Relaxed structures: In0.8125Ga0.1875As/In0.25Al0.75As0.75Sb0.25 on InP(001)

Each layer is strained to the substrate's lattice, and an alloy is one quasirandom cell.

A superlattice of the two layers (Al20As41Ga5In23Sb7), relaxed in r2SCAN:
96
Lattice="8.3226 0 0 0 8.3226 0 0 0 36.0575" pbc="T T T"
In 4.181 8.298 0.623
Ga 4.218 4.201 0.656
In 8.274 4.199 0.859
In 8.298 8.288 0.874
As 2.232 4.176 2.138
As 6.094 4.262 2.291
As 2.158 8.321 2.279
As 6.156 8.211 2.374
In 2.16 2.132 3.778
In 6.175 2.102 3.799
In 2.146 6.202 3.794
Ga 6.165 6.207 3.818
As 8.227 6.226 5.193
As 0.012 2.085 5.27
As 4.246 6.147 5.376
As 4.161 2.177 5.455
In 8.309 4.176 6.827
In 8.306 8.3 6.83
Ga 4.18 4.178 6.869
In 4.173 8.305 6.88
As 2.174 4.176 8.304
As 6.153 4.162 8.33
As 2.078 8.317 8.425
As 6.242 0.002 8.452
In 2.124 2.124 9.963
In 6.205 2.125 9.973
In 2.123 6.207 9.959
In 6.201 6.202 9.968
As 8.319 2.096 11.497
As 0.004 6.225 11.472
As 4.172 2.18 11.635
As 4.158 6.146 11.611
In 8.294 8.306 13.048
Ga 4.166 4.179 13.097
In 8.318 4.175 13.069
In 4.179 8.31 13.102
As 2.166 4.161 14.54
As 2.057 0.006 14.611
As 6.16 4.252 14.572
As 6.255 8.224 14.7
In 6.239 2.123 16.11
In 2.076 6.229 16.147
Ga 6.233 6.192 16.106
In 2.08 2.099 16.158
As 4.272 6.218 17.603
As 8.201 6.209 17.631
As 4.181 2.101 17.715
As 8.297 2.103 17.741
Al 4.276 8.293 18.943
Al 4.177 4.189 19.036
Al 8.19 8.293 19.016
Al 8.295 4.184 19.079
As 2.097 4.197 20.427
As 6.213 4.176 20.439
Sb 2.118 8.277 20.436
As 6.184 8.303 20.483
Al 6.135 2.111 21.805
Al 2.19 2.185 21.865
Al 6.139 6.203 21.865
Al 2.184 6.128 21.97
Sb 8.302 2.03 23.292
As 4.185 2.213 23.307
As 4.197 6.096 23.398
Sb 8.289 6.282 23.402
In 4.226 0.026 24.793
Al 4.184 4.113 24.912
Al 8.2 0.041 24.979
In 0.001 4.108 25.088
Sb 2.019 0.088 26.464
As 6.272 0.107 26.466
As 2.228 4.056 26.473
As 6.108 4.055 26.459
Al 6.226 2.105 27.938
In 6.232 6.225 27.929
Al 2.107 2.174 28.046
In 2.1 6.155 28.044
As 4.203 2.103 29.383
As 8.291 2.131 29.388
As 4.206 6.227 29.569
As 8.287 6.212 29.574
Al 4.252 0.046 30.769
Al 8.228 0.048 30.818
Al 4.193 4.122 30.849
Al 8.297 4.128 30.906
As 2.119 4.125 32.233
Sb 2.12 0.037 32.29
As 6.197 0.032 32.264
As 6.212 4.134 32.268
Al 6.137 6.229 33.615
Al 6.134 2.098 33.678
Al 2.206 6.115 33.696
Al 2.205 2.211 33.794
As 4.196 6.136 35.147
Sb 8.311 6.239 35.091
Sb 8.29 2.087 35.179
As 4.212 2.198 35.228
